Relaxed surfaces of Li5NaB2N4 (P-1)

Miller indices refer to the conventional cell with roughly a = 5.1 Å, b = 7.8 Å, c = 6.6 Å, alpha = 88.0°, beta = 111.3°, gamma = 91.3°. A slab's termination, or an adsorbate's site, needn't be the most stable one. Unless it was free, the lattice is the bulk crystal's, which may come from another functional.

A (001) slab (8 B, 20 Li, 16 N and 4 Na atoms), relaxed in r2SCAN:
48
Lattice="5.0717 0 0 0.1599 7.7984 0 0 0 27.0505" pbc="T T F"
Li 4.549 4.508 7.662
N 0.825 5.709 8.149
Li 4.807 7.47 8.305
Na 2.218 1.533 8.436
B 1.933 6.393 8.459
N 2.98 7.063 8.967
N 3.648 3.514 9.131
B 4.478 2.457 9.288
Li 1.814 4.334 9.434
N 0.139 1.355 9.485
Li 4.331 5.575 9.603
Li 1.43 7.695 10.423
Li 3.83 0.095 10.524
Li 3.283 3.435 11.151
N 5.115 6.378 11.259
Li 0.729 2.25 11.527
B 0.767 5.28 11.486
N 1.554 4.212 11.712
N 2.16 0.589 12.209
Na 3.07 6.084 12.325
B 3.13 1.482 12.46
N 4.085 2.396 12.66
Li 0.617 7.51 12.756
Li 0.136 3.89 13.43
Li 2.677 3.727 13.621
Li 2.196 0.107 14.294
N 3.8 5.222 14.391
B 4.754 6.135 14.591
Na 4.814 1.533 14.725
N 0.653 7.028 14.842
N 1.259 3.405 15.338
Li 2.084 5.368 15.523
B 2.046 2.337 15.564
N 2.769 1.239 15.791
Li 4.602 4.183 15.899
Li 4.054 7.523 16.526
Li 1.543 7.721 16.628
Li 3.553 2.042 17.447
Li 0.999 3.283 17.617
N 2.674 6.262 17.566
B 3.407 5.16 17.762
N 4.237 4.103 17.919
N 4.904 0.554 18.083
B 0.881 1.224 18.592
Na 0.595 6.084 18.615
Li 3.077 0.147 18.746
N 1.988 1.908 18.902
Li 3.335 3.109 19.388

A (110) slab (12 B, 30 Li, 24 N and 6 Na atoms), relaxed in r2SCAN:
72
Lattice="6.6579 0 0 2.1127 9.1499 0 0 0 26.4316" pbc="T T F"
Na 2.257 8.865 7.435
Li 7.732 4.716 7.62
N 7.985 6.687 7.978
Li 3.842 2.019 8.065
N 2.615 3.565 8.107
Li 3.165 5.92 8.253
Li 6.009 6.217 8.28
Li 1.417 2.007 8.357
N 6.071 4.306 8.648
N 5.911 1.628 8.686
B 5.961 2.983 8.655
N 2.533 0.442 8.946
B 7.99 7.297 9.168
B 4.568 8.26 9.171
Li 4.692 0.213 9.426
B 2.681 3.973 9.369
N 4.512 6.941 9.425
Li 0.414 0.497 10.148
Li 4.79 4.981 10.066
Li 7.255 4.692 10.172
N 8.019 7.982 10.321
N 2.711 4.443 10.633
Na 2.706 1.907 10.908
Li 2.9 6.628 10.881
Na 6.079 7.107 11.307
Li 5.916 2.508 11.607
N 6.115 4.631 11.857
N 0.76 1.16 12.037
Li 1.533 4.296 12.226
Li 8.302 8.587 12.172
Li 3.981 4.003 12.273
Li 4.066 8.773 12.541
N 4.26 2.021 12.635
B 4.107 0.731 12.946
B 6.123 5.054 13.138
N 3.007 7.235 13.147
B 0.805 1.622 13.293
N 6.034 8.59 13.284
B 2.822 5.945 13.485
N 2.669 4.654 13.796
Li 4.975 7.052 13.891
Li 5.395 2.379 14.205
Li 2.948 2.672 14.159
Li 7.397 7.238 14.259
N 6.168 5.515 14.395
N 0.813 2.045 14.574
Li 1.012 4.168 14.825
Na 2.962 8.718 15.125
Na 4.222 4.768 15.524
Li 4.029 0.048 15.55
N 4.217 2.233 15.799
N 7.68 7.843 16.111
Li 6.332 1.984 16.26
Li 6.515 6.178 16.284
Li 2.138 1.695 16.366
Li 2.237 6.463 17.006
N 4.529 8.884 17.006
B 4.247 2.702 17.063
B 4.473 7.565 17.261
B 7.709 8.529 17.263
N 4.396 6.233 17.485
N 7.675 5.048 17.746
N 0.858 2.37 17.784
B 0.968 3.693 17.777
Li 5.512 4.669 18.075
Li 0.919 0.458 18.151
Li 3.763 0.756 18.178
N 4.313 3.11 18.324
Li 3.086 4.656 18.367
N 7.714 9.138 18.453
Li 5.854 1.959 18.811
Na 6.785 6.961 18.997
